Relaxed surfaces of Sn (P43212)

Miller indices refer to the conventional cell with roughly a = 6.8 Å, c = 8.1 Å. A slab's termination, or an adsorbate's site, needn't be the most stable one. Unless it was free, the lattice is the bulk crystal's, which may come from another functional.

A (112) slab (Sn48), relaxed in r2SCAN+rVV10 with the first 18 atoms held:
48
Lattice="9.6236 0 0 0 12.4163 0 0 0 26.3078" pbc="T T F"
Sn 5.73 0.544 11.013
Sn 2.614 2.891 11.207
Sn 0 9.211 11.328
Sn 7.01 3.098 11.461
Sn 0.908 4.945 12.274
Sn 3.904 11.154 12.274
Sn 7.01 6.793 13.087
Sn 0 0.68 13.221
Sn 2.614 7 13.341
Sn 5.73 9.347 13.536
Sn 3.893 2.816 13.799
Sn 8.705 3.346 13.79
Sn 0.919 9.231 14.053
Sn 7.426 11.577 14.248
Sn 4.812 5.481 14.368
Sn 2.198 11.785 14.502
Sn 5.72 1.216 15.315
Sn 8.716 7.424 15.315
Sn 3.477 10.305 7.464
Sn 6.309 4.272 7.576
Sn 7.684 12.392 7.605
Sn 3.661 3.037 7.869
Sn 9.139 9.571 7.851
Sn 7.356 7.014 8.051
Sn 4.813 0.379 8.286
Sn 1.098 4.393 8.855
Sn 8.417 2.521 8.961
Sn 1.492 7.429 8.977
Sn 5.494 8.928 9.091
Sn 2.181 10.713 10.018
Sn 4.901 4.561 10.219
Sn 7.436 10.744 10.203
Sn 0.746 0.78 10.454
Sn 8.585 6.51 10.675
Sn 3.854 7.206 10.697
Sn 1.497 5.907 15.97
Sn 2.083 3.01 16.111
Sn 4.96 9.054 16.307
Sn 7.399 3.436 16.432
Sn 8.561 11.771 16.928
Sn 1.41 10.251 17.054
Sn 3.971 11.884 17.144
Sn 5.381 5.533 17.201
Sn 9.527 1.977 17.834
Sn 4.47 2.526 17.848
Sn 2.822 7.775 17.831
Sn 7.283 7.775 17.789
Sn 6.469 10.505 18.549

A (112) slab (Sn48), relaxed in r2SCAN+rVV10 with the first 18 atoms held:
48
Lattice="9.6236 0 0 0 12.4163 0 0 0 26.3078" pbc="T T F"
Sn 5.73 0.544 11.013
Sn 2.614 2.891 11.207
Sn 0 9.211 11.328
Sn 7.01 3.098 11.461
Sn 0.908 4.945 12.274
Sn 3.904 11.154 12.274
Sn 7.01 6.793 13.087
Sn 0 0.68 13.221
Sn 2.614 7 13.341
Sn 5.73 9.347 13.536
Sn 3.893 2.816 13.799
Sn 8.705 3.346 13.79
Sn 0.919 9.231 14.053
Sn 7.426 11.577 14.248
Sn 4.812 5.481 14.368
Sn 2.198 11.785 14.502
Sn 5.72 1.216 15.315
Sn 8.716 7.424 15.315
Sn 6.235 4.228 7.543
Sn 3.48 10.269 7.464
Sn 7.69 0.019 7.636
Sn 8.934 9.554 7.756
Sn 3.573 3.031 7.944
Sn 7.275 6.959 8.082
Sn 4.804 0.381 8.283
Sn 1.046 4.547 8.909
Sn 1.506 7.665 8.918
Sn 8.415 2.61 8.953
Sn 5.492 8.948 9.118
Sn 2.188 10.734 10.024
Sn 4.894 4.575 10.228
Sn 7.452 10.751 10.213
Sn 0.712 0.791 10.435
Sn 8.593 6.515 10.667
Sn 3.825 7.223 10.7
Sn 1.479 5.886 15.952
Sn 2.063 2.991 16.1
Sn 4.939 9.048 16.295
Sn 7.38 3.434 16.441
Sn 8.556 11.769 16.923
Sn 1.398 10.229 17.067
Sn 3.946 11.889 17.132
Sn 5.368 5.546 17.207
Sn 9.516 1.978 17.833
Sn 4.448 2.513 17.837
Sn 2.816 7.74 17.811
Sn 7.262 7.796 17.775
Sn 6.434 10.527 18.524

A (102) slab (Sn48), relaxed in r2SCAN+rVV10 with the first 20 atoms held:
48
Lattice="6.8049 0 0 0 15.7092 0 0 0 26.9603" pbc="T T F"
Sn 1.199 0.693 11.187
Sn 4.044 0.547 11.46
Sn 6.163 12.329 11.46
Sn 2.204 12.638 11.471
Sn 0.642 3.362 12.102
Sn 5.606 6.98 12.091
Sn 2.76 7.289 12.102
Sn 4.601 3.216 12.375
Sn 5.9 9.782 12.739
Sn 4.307 13.873 13.023
Sn 0.905 15.559 13.937
Sn 2.498 3.941 14.221
Sn 1.199 10.506 14.586
Sn 6.163 6.433 14.859
Sn 2.204 6.743 14.87
Sn 4.044 10.361 14.859
Sn 5.606 1.084 15.489
Sn 2.76 1.394 15.5
Sn 0.642 13.175 15.5
Sn 4.601 13.03 15.773
Sn 0.715 11.771 6.868
Sn 5.82 2.404 7.51
Sn 0.796 6.533 7.647
Sn 2.856 0.278 8.524
Sn 0.682 9.347 8.529
Sn 3.576 6.509 8.615
Sn 5.539 12.845 8.714
Sn 2.636 13.07 8.657
Sn 1.589 2.946 8.883
Sn 5.862 0.004 9.211
Sn 4.285 3.884 9.524
Sn 4.845 8.895 9.655
Sn 0.917 5.773 10.468
Sn 2.368 9.847 10.819
Sn 5.771 3.875 16.141
Sn 4.32 7.95 16.492
Sn 1.442 4.828 17.305
Sn 0.883 9.838 17.436
Sn 2.46 13.719 17.749
Sn 4.991 10.776 18.077
Sn 2.137 0.877 18.246
Sn 6.038 0.652 18.303
Sn 0.173 7.213 18.345
Sn 4.085 4.375 18.432
Sn 6.259 13.444 18.437
Sn 4.199 7.189 19.313
Sn 2.417 11.319 19.451
Sn 4.117 1.951 20.092

A (102) slab (Sn48), relaxed in r2SCAN+rVV10 with the first 20 atoms held:
48
Lattice="6.8049 0 0 0 15.7092 0 0 0 26.9603" pbc="T T F"
Sn 1.199 0.693 11.187
Sn 4.044 0.547 11.46
Sn 6.163 12.329 11.46
Sn 2.204 12.638 11.471
Sn 0.642 3.362 12.102
Sn 5.606 6.98 12.091
Sn 2.76 7.289 12.102
Sn 4.601 3.216 12.375
Sn 5.9 9.782 12.739
Sn 4.307 13.873 13.023
Sn 0.905 15.559 13.937
Sn 2.498 3.941 14.221
Sn 1.199 10.506 14.586
Sn 6.163 6.433 14.859
Sn 2.204 6.743 14.87
Sn 4.044 10.361 14.859
Sn 5.606 1.084 15.489
Sn 2.76 1.394 15.5
Sn 0.642 13.175 15.5
Sn 4.601 13.03 15.773
Sn 0.726 11.777 6.857
Sn 5.932 2.481 7.52
Sn 0.839 6.543 7.652
Sn 0.707 9.355 8.521
Sn 2.838 0.225 8.563
Sn 3.57 6.541 8.701
Sn 5.569 12.877 8.708
Sn 2.666 13.029 8.656
Sn 1.686 2.935 8.898
Sn 5.853 0.044 9.188
Sn 4.351 3.909 9.53
Sn 4.871 8.942 9.66
Sn 0.905 5.766 10.478
Sn 2.386 9.852 10.826
Sn 5.788 3.871 16.135
Sn 4.307 7.957 16.482
Sn 1.469 4.781 17.3
Sn 0.949 9.813 17.43
Sn 2.45 13.678 17.773
Sn 5.088 10.788 18.062
Sn 6.068 0.693 18.304
Sn 2.166 0.845 18.253
Sn 0.168 7.182 18.259
Sn 4.11 4.367 18.439
Sn 6.24 13.497 18.397
Sn 4.241 7.179 19.308
Sn 2.529 11.241 19.44
Sn 4.129 1.945 20.103

A (211) slab (Sn48), relaxed in r2SCAN+rVV10 with the first 21 atoms held:
48
Lattice="10.3854 0 0 -1.4677 12.3292 0 0 0 25.0477" pbc="T T F"
Sn 7.494 1.267 10.314
Sn -0.031 1.683 10.392
Sn 3.432 3.488 10.401
Sn 0.279 9.406 10.565
Sn 6.254 3.803 10.861
Sn 7.843 9.705 11.035
Sn 4.038 11.748 11.222
Sn 2.143 5.906 11.323
Sn 9.669 5.815 11.737
Sn 6.102 7.678 12.061
Sn 3.535 1.254 12.233
Sn -0.327 3.178 12.815
Sn 1.568 9.31 13.151
Sn 4.428 9.725 13.229
Sn 7.891 11.531 13.239
Sn 6.205 5.119 13.402
Sn 0.327 11.846 13.698
Sn 3.384 5.419 13.872
Sn -0.421 7.462 14.059
Sn 8.07 1.62 14.161
Sn 5.21 1.529 14.574
Sn 7.666 7.562 7.426
Sn 2.404 4.207 7.539
Sn 9.002 0.332 7.556
Sn 5.932 0.365 7.878
Sn 9.978 3.27 8.008
Sn 5.416 5.551 8.002
Sn 3.214 1.509 8.154
Sn 6.407 9.99 8.595
Sn 0.163 7.101 8.71
Sn 3.296 10.074 8.908
Sn -0.25 11.847 8.954
Sn 8.222 5.23 9.234
Sn 4.252 7.445 9.876
Sn 2.035 2.89 14.528
Sn 7.954 9.251 15.062
Sn -0.365 4.93 15.491
Sn 4.181 11.244 15.708
Sn 3.342 7.59 15.835
Sn 7.076 5.167 16.215
Sn 1.588 10.059 16.165
Sn 7.823 12.292 16.371
Sn 1.846 0.573 16.531
Sn 6.072 7.929 16.741
Sn 2.411 4.964 16.807
Sn 4.904 3.175 16.985
Sn -1.008 9.928 17.559
Sn 5.896 10.676 17.982

A (212) slab (Sn60), relaxed in r2SCAN+rVV10 with the first 22 atoms held:
60
Lattice="10.3854 0 0 -4.4589 14.5483 0 0 0 26.1222" pbc="T T F"
Sn 0.999 12.34 10.844
Sn 9.606 0.46 11.122
Sn 4.758 7.134 11.109
Sn 6.746 0.292 11.511
Sn 1.047 9.57 11.563
Sn -1.775 9.052 11.769
Sn 2.788 2.16 11.949
Sn 7.322 4.121 12.02
Sn 4.462 4.504 12.2
Sn 4.852 11.336 12.607
Sn -3.563 13.416 12.86
Sn -1.823 6.498 13.06
Sn 0.999 5.974 13.248
Sn 4.758 0.768 13.514
Sn 5.147 8.642 13.527
Sn 2.288 8.474 13.915
Sn 1.047 3.204 13.968
Sn 8.611 2.686 14.173
Sn -1.671 10.343 14.353
Sn 2.863 12.303 14.424
Sn 0.003 12.686 14.604
Sn 4.852 4.97 15.011
Sn 2.872 14.537 6.649
Sn 7.567 2.892 7.55
Sn 1.04 2.81 7.77
Sn 2.749 5.273 7.893
Sn 2.048 12.101 8.146
Sn 0.001 9.635 8.564
Sn 4.966 13.62 8.573
Sn 5.643 0.936 8.95
Sn 5.108 3.955 8.96
Sn 2.73 0.973 9.309
Sn 2.852 8.444 9.328
Sn -2.918 10.447 9.457
Sn 6.961 6.084 9.601
Sn -0.704 6.974 9.562
Sn 4.503 10.934 9.72
Sn 9.267 3.03 9.946
Sn 1.156 4.858 10.326
Sn -1.833 12.903 10.57
Sn 6.877 7.118 15.329
Sn 8.388 0.16 15.563
Sn -3.634 14.234 15.652
Sn 5.086 2.205 15.988
Sn 0.152 6.118 16.133
Sn 0.265 9.002 16.106
Sn 4.242 10.358 16.061
Sn -3.48 11.483 16.344
Sn 2.167 2.152 16.389
Sn 8.92 3.778 16.865
Sn 2.963 6.018 16.976
Sn 1.368 12.86 17.183
Sn 6.906 0.952 17.946
Sn 6.751 5.275 17.942
Sn 6.768 8.13 18.104
Sn 3.852 8.498 18.215
Sn -1.678 10.278 18.215
Sn 4.303 3.837 18.516
Sn 1.072 3.958 18.468
Sn 1.347 10.265 18.569

A (201) slab (Sn72), relaxed in r2SCAN+rVV10 with the first 12 atoms held:
72
Lattice="6.8049 0 0 0 17.1028 0 0 0 32.7376" pbc="T T F"
Sn 5.9 14.259 15.594
Sn 0.642 1.527 15.787
Sn 2.204 5.892 15.994
Sn 4.601 1.573 16.093
Sn 6.163 5.637 16.17
Sn 0.905 9.706 16.233
Sn 4.307 7.808 16.505
Sn 2.76 11.878 16.568
Sn 1.199 15.942 16.644
Sn 5.606 11.623 16.743
Sn 4.044 15.987 16.95
Sn 2.498 3.255 17.144
Sn 3.973 4.373 6.872
Sn 2.024 6.438 7.531
Sn 5.989 6.448 7.465
Sn 0.344 10.721 7.921
Sn 2.969 12.304 8.108
Sn 2.855 0.174 8.337
Sn 5.907 0.079 8.923
Sn 2.163 8.582 9.535
Sn 0.534 4.779 9.724
Sn 5.99 8.318 9.719
Sn 4.403 4.434 9.768
Sn 2.755 14.787 9.936
Sn 1.1 1.945 10.125
Sn 4.214 10.598 10.112
Sn 0.592 12.586 10.086
Sn 5.598 14.754 10.481
Sn 4.153 1.703 10.721
Sn 2.575 6.201 11.224
Sn 5.899 7.108 12.411
Sn 0.645 11.5 12.715
Sn 2.224 15.677 12.703
Sn 4.599 11.429 12.894
Sn 0.938 2.469 13.041
Sn 6.193 15.63 13.099
Sn 4.206 0.576 13.37
Sn 2.828 4.582 13.548
Sn 1.196 8.792 13.49
Sn 5.681 4.458 13.601
Sn 4.037 8.793 13.825
Sn 2.565 13.153 14.019
Sn 5.968 4.362 18.718
Sn 0.634 8.721 18.912
Sn 2.279 13.056 19.136
Sn 4.598 8.722 19.248
Sn 6.23 12.932 19.189
Sn 0.803 16.938 19.367
Sn 2.79 1.884 19.639
Sn 4.34 15.045 19.697
Sn 1.196 6.085 19.843
Sn 5.626 1.838 20.034
Sn 4.047 6.014 20.023
Sn 2.497 10.406 20.326
Sn 5.978 11.313 21.514
Sn 0.75 15.811 22.017
Sn 2.196 2.761 22.256
Sn 0.812 6.916 22.626
Sn 4.502 15.569 22.613
Sn 3.994 4.928 22.651
Sn 6.158 2.727 22.801
Sn 2.588 9.197 23.019
Sn 3.937 12.736 23.014
Sn 1.001 13.08 22.97
Sn 5.565 8.932 23.202
Sn 2.505 0.332 23.814
Sn 6.258 0.237 24.4
Sn 6.372 5.21 24.63
Sn 3.747 6.793 24.817
Sn 5.426 11.076 25.206
Sn 2.586 11.066 25.273
Sn 0.57 13.142 25.866

A (201) slab (Sn72), relaxed in r2SCAN+rVV10 with the first 12 atoms held:
72
Lattice="6.8049 0 0 0 17.1028 0 0 0 32.7376" pbc="T T F"
Sn 5.9 14.259 15.594
Sn 0.642 1.527 15.787
Sn 2.204 5.892 15.994
Sn 4.601 1.573 16.093
Sn 6.163 5.637 16.17
Sn 0.905 9.706 16.233
Sn 4.307 7.808 16.505
Sn 2.76 11.878 16.568
Sn 1.199 15.942 16.644
Sn 5.606 11.623 16.743
Sn 4.044 15.987 16.95
Sn 2.498 3.255 17.144
Sn 3.955 4.368 6.873
Sn 2.009 6.438 7.525
Sn 5.974 6.439 7.459
Sn 0.249 10.726 7.961
Sn 2.896 12.318 8.125
Sn 2.781 0.176 8.383
Sn 5.889 0.089 8.851
Sn 2.147 8.608 9.498
Sn 0.528 4.796 9.736
Sn 5.971 8.295 9.726
Sn 4.407 4.444 9.766
Sn 2.746 14.785 9.969
Sn 1.053 1.947 10.139
Sn 4.23 10.618 10.091
Sn 0.58 12.598 10.132
Sn 5.592 14.781 10.458
Sn 4.161 1.699 10.703
Sn 2.589 6.228 11.214
Sn 5.906 7.105 12.424
Sn 2.213 15.69 12.729
Sn 0.635 11.504 12.753
Sn 4.59 11.434 12.884
Sn 0.944 2.473 13.049
Sn 6.177 15.631 13.092
Sn 4.205 0.592 13.365
Sn 2.825 4.597 13.538
Sn 1.205 8.788 13.491
Sn 5.677 4.451 13.604
Sn 4.042 8.797 13.827
Sn 2.575 13.16 14.028
Sn 5.977 4.354 18.71
Sn 0.64 8.717 18.911
Sn 2.274 13.064 19.133
Sn 4.608 8.726 19.246
Sn 6.228 12.917 19.199
Sn 0.803 16.923 19.373
Sn 2.774 1.883 19.646
Sn 4.347 15.041 19.689
Sn 1.188 6.08 19.853
Sn 5.616 1.825 20.009
Sn 4.037 6.011 19.985
Sn 2.504 10.41 20.314
Sn 5.992 11.286 21.524
Sn 0.758 15.816 22.035
Sn 2.189 2.733 22.279
Sn 3.983 4.917 22.606
Sn 0.827 6.896 22.647
Sn 4.456 15.567 22.599
Sn 6.149 2.729 22.768
Sn 2.569 9.219 23.011
Sn 3.931 12.719 23.001
Sn 1.004 13.071 22.972
Sn 5.549 8.907 23.24
Sn 2.486 0.323 23.887
Sn 6.184 0.236 24.354
Sn 6.298 5.196 24.612
Sn 3.651 6.788 24.777
Sn 5.411 11.076 25.213
Sn 2.572 11.076 25.279
Sn 0.552 13.146 25.865

A (312) slab (Sn72), relaxed in r2SCAN+rVV10 with the first 29 atoms held:
72
Lattice="12.4163 0 0 -2.5019 15.5086 0 0 0 25.8132" pbc="T T F"
Sn 2.479 13.764 10.913
Sn -0.536 7.316 11.038
Sn 1.848 10.959 10.958
Sn 9.514 3.662 11.127
Sn 8.015 8.538 11.242
Sn 3.174 0.378 11.563
Sn 5.329 4.815 11.846
Sn -1.6 12.562 11.851
Sn 10.569 9.684 11.966
Sn 7.995 5.831 12.213
Sn 3.73 7.137 12.337
Sn 5.404 1.989 12.451
Sn 0.62 0.82 12.844
Sn 1.251 3.626 12.8
Sn 8.151 12.686 12.925
Sn 5.784 9.032 13.013
Sn 4.286 13.908 13.128
Sn -0.556 5.749 13.449
Sn 9.589 2.424 13.738
Sn 1.6 10.185 13.732
Sn 6.839 15.054 13.853
Sn 4.265 11.201 14.099
Sn 0 12.507 14.224
Sn 1.675 7.359 14.337
Sn 9.307 6.19 14.731
Sn 9.938 8.996 14.687
Sn 6.924 2.547 14.811
Sn 2.055 14.402 14.9
Sn 3.058 3.77 15.015
Sn 10.095 3.873 6.953
Sn 8.642 1.23 7.27
Sn 6.292 13.717 7.281
Sn 5.744 1.538 8.006
Sn 3.439 14.038 8.198
Sn 8.126 8.812 8.252
Sn 0.927 12.425 8.274
Sn 8.326 11.782 8.549
Sn 7.645 4.096 8.603
Sn 2.841 1.688 8.944
Sn 4.945 5.297 8.958
Sn 0.148 9.585 9.002
Sn 9.766 6.405 9.128
Sn -1.739 13.456 9.111
Sn 4.18 10.892 9.2
Sn 11.719 3.19 9.269
Sn 5.496 8.263 9.346
Sn 2.161 7.3 9.825
Sn 1.885 4.299 10.04
Sn 6.779 14.961 9.958
Sn 11.98 0.42 10.138
Sn 7.443 1.594 10.458
Sn 6.38 12.16 10.673
Sn 5.606 5.076 14.868
Sn 7.532 10.726 14.996
Sn 9.893 12.8 15.6
Sn 0.617 0.147 15.695
Sn 5.486 7.817 15.692
Sn 11.37 2.481 16.009
Sn 0.662 4.879 16.249
Sn 3.324 1.142 16.329
Sn 5.329 14.308 16.257
Sn 1.971 10.293 16.75
Sn -0.626 8.962 16.912
Sn 5.266 11.348 16.895
Sn 2.897 7.538 17.043
Sn 7.942 7.894 17.17
Sn 6.29 1.054 17.37
Sn 8.829 2.614 17.381
Sn 9.45 5.429 17.533
Sn 2.666 13.051 17.455
Sn 9.366 10.465 17.589
Sn -0.381 6.485 18.422

A (312) slab (Sn72), relaxed in r2SCAN+rVV10 with the first 29 atoms held:
72
Lattice="12.4163 0 0 -2.5019 15.5086 0 0 0 25.8132" pbc="T T F"
Sn 2.479 13.764 10.913
Sn -0.536 7.316 11.038
Sn 1.848 10.959 10.958
Sn 9.514 3.662 11.127
Sn 8.015 8.538 11.242
Sn 3.174 0.378 11.563
Sn 5.329 4.815 11.846
Sn -1.6 12.562 11.851
Sn 10.569 9.684 11.966
Sn 7.995 5.831 12.213
Sn 3.73 7.137 12.337
Sn 5.404 1.989 12.451
Sn 0.62 0.82 12.844
Sn 1.251 3.626 12.8
Sn 8.151 12.686 12.925
Sn 5.784 9.032 13.013
Sn 4.286 13.908 13.128
Sn -0.556 5.749 13.449
Sn 9.589 2.424 13.738
Sn 1.6 10.185 13.732
Sn 6.839 15.054 13.853
Sn 4.265 11.201 14.099
Sn 0 12.507 14.224
Sn 1.675 7.359 14.337
Sn 9.307 6.19 14.731
Sn 9.938 8.996 14.687
Sn 6.924 2.547 14.811
Sn 2.055 14.402 14.9
Sn 3.058 3.77 15.015
Sn 10.139 3.924 6.964
Sn 8.676 1.272 7.301
Sn 6.303 13.743 7.284
Sn 5.761 1.577 7.988
Sn 8.206 8.879 8.241
Sn 3.45 14.05 8.206
Sn 0.945 12.423 8.261
Sn 8.403 11.84 8.49
Sn 7.686 4.164 8.624
Sn 2.848 1.698 8.947
Sn 4.991 5.368 8.96
Sn 9.805 6.462 9.048
Sn 0.166 9.571 8.975
Sn -1.685 13.495 9.129
Sn 4.209 10.922 9.229
Sn 11.742 3.223 9.289
Sn 5.579 8.315 9.325
Sn 2.168 7.296 9.827
Sn 6.791 14.98 9.968
Sn 11.995 0.445 10.13
Sn 1.915 4.309 10.053
Sn 7.439 1.609 10.441
Sn 6.463 12.147 10.617
Sn 5.617 5.078 14.861
Sn 7.547 10.743 15.018
Sn 9.903 12.817 15.599
Sn 0.626 0.156 15.694
Sn 5.524 7.82 15.694
Sn 11.331 2.436 16.049
Sn 0.624 4.809 16.227
Sn 3.341 1.15 16.285
Sn 5.26 14.326 16.26
Sn 2.131 10.38 16.745
Sn -0.486 8.968 16.828
Sn 5.241 11.377 16.902
Sn 2.914 7.569 17.024
Sn 7.954 7.939 17.221
Sn 6.276 1.1 17.387
Sn 8.783 2.713 17.38
Sn 9.499 10.456 17.544
Sn 2.595 13.174 17.527
Sn 9.504 5.509 17.556
Sn -0.277 6.51 18.388

A (110) slab (Sn72), relaxed in r2SCAN+rVV10 with the first 24 atoms held:
72
Lattice="7.8453 0 0 0 19.2472 0 0 0 27.4362" pbc="T T F"
Sn 3.923 0 11.962
Sn 0.164 2.198 11.952
Sn 7.681 7.426 11.952
Sn 3.923 9.624 11.962
Sn 0.164 11.821 11.952
Sn 7.681 17.05 11.952
Sn 5.884 3.904 12.87
Sn 1.961 5.72 12.87
Sn 5.884 13.528 12.87
Sn 1.961 15.343 12.87
Sn 0 0 13.778
Sn 3.759 2.198 13.789
Sn 4.087 7.426 13.789
Sn 0 9.624 13.778
Sn 3.759 11.821 13.789
Sn 4.087 17.05 13.789
Sn 1.797 3.893 15.068
Sn 6.048 5.73 15.068
Sn 1.797 13.517 15.068
Sn 6.048 15.354 15.068
Sn 5.72 0.919 15.484
Sn 2.125 8.705 15.484
Sn 5.72 10.542 15.484
Sn 2.125 18.329 15.484
Sn 5.385 4.298 7.098
Sn 2.465 14.952 7.096
Sn 1.017 7.334 7.457
Sn 6.83 11.908 7.461
Sn 7.249 2.037 7.57
Sn 0.6 17.216 7.572
Sn 2.063 0.703 7.713
Sn 5.786 18.548 7.714
Sn 3.89 6.787 8.579
Sn 3.956 12.464 8.583
Sn 7.834 4.9 8.803
Sn 6.382 8.325 8.751
Sn 1.465 10.928 8.755
Sn 0.013 14.349 8.796
Sn 3.991 2.522 8.996
Sn 3.856 16.729 8.996
Sn 6.05 0.864 10.216
Sn 1.901 8.482 10.204
Sn 5.942 10.767 10.206
Sn 1.795 18.386 10.216
Sn 2.059 3.918 10.611
Sn 5.719 5.72 10.629
Sn 2.124 13.531 10.627
Sn 5.788 15.328 10.609
Sn 7.648 2.691 16.786
Sn 3.87 5.017 16.803
Sn 0.106 7.046 16.753
Sn 7.736 12.206 16.752
Sn 3.975 14.23 16.803
Sn 0.195 16.56 16.786
Sn 5.881 8.838 17.827
Sn 1.959 10.412 17.826
Sn 1.856 0.899 17.902
Sn 5.99 18.352 17.902
Sn 4.478 2.366 18.07
Sn 3.369 16.885 18.065
Sn 7.724 4.894 18.713
Sn 3.63 7.221 18.667
Sn 4.21 12.027 18.67
Sn 0.121 14.358 18.713
Sn 0.969 8.22 19.541
Sn 6.874 11.03 19.539
Sn 7.085 1.368 19.682
Sn 0.766 17.883 19.683
Sn 4.879 4.802 19.784
Sn 2.968 14.451 19.784
Sn 1.948 3.232 20.011
Sn 5.901 16.024 20.01

A (110) slab (Sn72), relaxed in r2SCAN+rVV10 with the first 24 atoms held:
72
Lattice="7.8453 0 0 0 19.2472 0 0 0 27.4362" pbc="T T F"
Sn 3.923 0 11.962
Sn 0.164 2.198 11.952
Sn 7.681 7.426 11.952
Sn 3.923 9.624 11.962
Sn 0.164 11.821 11.952
Sn 7.681 17.05 11.952
Sn 5.884 3.904 12.87
Sn 1.961 5.72 12.87
Sn 5.884 13.528 12.87
Sn 1.961 15.343 12.87
Sn 0 0 13.778
Sn 3.759 2.198 13.789
Sn 4.087 7.426 13.789
Sn 0 9.624 13.778
Sn 3.759 11.821 13.789
Sn 4.087 17.05 13.789
Sn 1.797 3.893 15.068
Sn 6.048 5.73 15.068
Sn 1.797 13.517 15.068
Sn 6.048 15.354 15.068
Sn 5.72 0.919 15.484
Sn 2.125 8.705 15.484
Sn 5.72 10.542 15.484
Sn 2.125 18.329 15.484
Sn 5.376 4.289 7.034
Sn 2.471 14.956 7.028
Sn 0.963 7.412 7.452
Sn 6.877 11.851 7.453
Sn 7.204 2.014 7.562
Sn 0.643 17.232 7.562
Sn 2.029 0.73 7.746
Sn 5.819 18.516 7.746
Sn 3.822 6.743 8.629
Sn 4.014 12.506 8.621
Sn 6.29 8.334 8.68
Sn 1.553 10.908 8.661
Sn 7.777 4.951 8.778
Sn 0.073 14.302 8.783
Sn 3.997 2.554 8.988
Sn 3.848 16.693 8.985
Sn 6.039 0.867 10.227
Sn 1.89 8.512 10.214
Sn 5.953 10.743 10.212
Sn 1.807 18.378 10.227
Sn 2.016 3.943 10.571
Sn 5.827 15.304 10.572
Sn 5.703 5.749 10.657
Sn 2.144 13.495 10.66
Sn 7.635 2.699 16.77
Sn 3.869 5 16.795
Sn 0.133 7.001 16.765
Sn 7.712 12.246 16.765
Sn 3.975 14.249 16.795
Sn 0.21 16.548 16.771
Sn 5.891 8.811 17.81
Sn 1.953 10.435 17.81
Sn 1.843 0.91 17.884
Sn 6.003 18.338 17.884
Sn 4.478 2.345 18.077
Sn 3.367 16.903 18.078
Sn 3.598 7.235 18.628
Sn 4.246 12.013 18.627
Sn 7.683 4.86 18.724
Sn 0.163 14.388 18.724
Sn 0.931 8.262 19.531
Sn 6.912 10.985 19.531
Sn 7.082 1.339 19.691
Sn 0.765 17.909 19.692
Sn 4.822 4.804 19.771
Sn 3.024 14.444 19.771
Sn 1.922 3.216 20.02
Sn 5.923 16.032 20.018

A (210) slab (Sn48), relaxed in r2SCAN+rVV10 with the first 16 atoms held:
48
Lattice="7.8453 0 0 0 15.2163 0 0 0 26.5425" pbc="T T F"
Sn 5.72 3.088 11.477
Sn 0.164 14.548 11.573
Sn 4.087 9.798 11.926
Sn 1.797 6.042 12.022
Sn 6.048 7.785 12.603
Sn 0 11.886 12.611
Sn 5.884 0.66 12.984
Sn 7.681 4.292 13.227
Sn 3.759 13.968 13.316
Sn 1.961 2.383 13.558
Sn 3.923 6.374 13.932
Sn 2.125 10.475 13.939
Sn 5.72 12.218 14.52
Sn 0.164 8.462 14.616
Sn 4.087 3.711 14.969
Sn 1.797 15.172 15.066
Sn 7.001 0.645 7.176
Sn 2.749 6.79 7.883
Sn 2.662 3.468 8.036
Sn 1.727 14.883 8.148
Sn 4.317 9.356 8.775
Sn 4.194 0.987 8.929
Sn 7.701 2.678 9.262
Sn 0.395 5.65 9.318
Sn 6.138 13.991 9.38
Sn 1.467 12.363 9.542
Sn 5.698 6.966 9.806
Sn 7.327 10.313 10.154
Sn 3.79 4.855 10.333
Sn 1.808 8.492 10.35
Sn 2.009 1.438 10.826
Sn 4.022 12.503 10.838
Sn 5.932 1.606 15.717
Sn 0.099 5.756 15.705
Sn 5.73 9.768 16.192
Sn 7.713 13.405 16.21
Sn 3.405 7.946 16.389
Sn 1.776 11.293 16.737
Sn 5.39 5.896 17
Sn 2.215 4.269 17.162
Sn 4.318 12.609 17.224
Sn 3.779 0.366 17.281
Sn 0.272 2.056 17.613
Sn 0.395 8.904 17.767
Sn 5.649 3.377 18.395
Sn 6.585 14.792 18.507
Sn 6.672 11.469 18.659
Sn 3.079 2.398 19.366

A (111) slab (Sn72), relaxed in r2SCAN+rVV10 with the first 30 atoms held:
72
Lattice="9.6236 0 0 0 18.4068 0 0 0 26.7688" pbc="T T F"
Sn 8.705 8.178 11.242
Sn 3.893 17.382 11.242
Sn 3.904 3.328 11.334
Sn 8.716 12.531 11.334
Sn 3.893 7.681 11.425
Sn 8.705 16.885 11.425
Sn 0 5.475 11.585
Sn 4.812 14.678 11.585
Sn 5.73 2.039 13.121
Sn 7.426 4.38 13.056
Sn 0.919 11.243 13.121
Sn 2.614 13.583 13.056
Sn 2.198 4.659 13.228
Sn 7.01 13.863 13.228
Sn 5.72 6.672 13.384
Sn 0.908 15.875 13.384
Sn 2.198 8.684 13.541
Sn 7.01 17.888 13.541
Sn 0.919 2.101 13.648
Sn 5.73 11.304 13.648
Sn 7.426 8.964 13.713
Sn 2.614 18.167 13.713
Sn 0 7.869 15.184
Sn 4.812 17.073 15.184
Sn 3.893 5.663 15.344
Sn 8.705 14.866 15.344
Sn 8.716 0.812 15.435
Sn 3.904 10.016 15.435
Sn 8.705 5.165 15.527
Sn 3.893 14.369 15.527
Sn 5.14 16.1 7.399
Sn 7.714 9.198 7.526
Sn 0.327 1.948 7.734
Sn 4.538 9.149 7.975
Sn 9.622 17.447 8.26
Sn 2.511 7.126 8.938
Sn 5.174 13.527 8.932
Sn 2.562 16.243 8.882
Sn 0.649 9.372 9.073
Sn 2.763 11.489 9.14
Sn 7.934 15.159 9.169
Sn 7.493 2.077 9.314
Sn 1.602 4.359 9.444
Sn 2.777 1.232 9.468
Sn 6.924 11.233 9.478
Sn 6.192 17.91 9.536
Sn 6.458 7.384 9.642
Sn 6.277 4.536 10.225
Sn 1.399 13.872 10.171
Sn 0.14 1.205 10.931
Sn 4.613 10.467 11.099
Sn 4.613 2.877 15.669
Sn 0.14 12.139 15.838
Sn 6.277 8.807 16.544
Sn 1.399 17.879 16.598
Sn 6.458 5.959 17.127
Sn 6.192 13.841 17.233
Sn 6.924 2.11 17.291
Sn 1.602 8.985 17.325
Sn 2.777 12.112 17.301
Sn 7.493 11.267 17.454
Sn 2.763 1.855 17.629
Sn 7.934 16.591 17.6
Sn 0.649 3.972 17.696
Sn 2.511 6.218 17.831
Sn 5.174 18.223 17.837
Sn 2.562 15.507 17.887
Sn 9.622 14.303 18.509
Sn 4.538 4.195 18.794
Sn 0.327 11.395 19.035
Sn 7.714 4.146 19.243
Sn 5.14 15.65 19.37
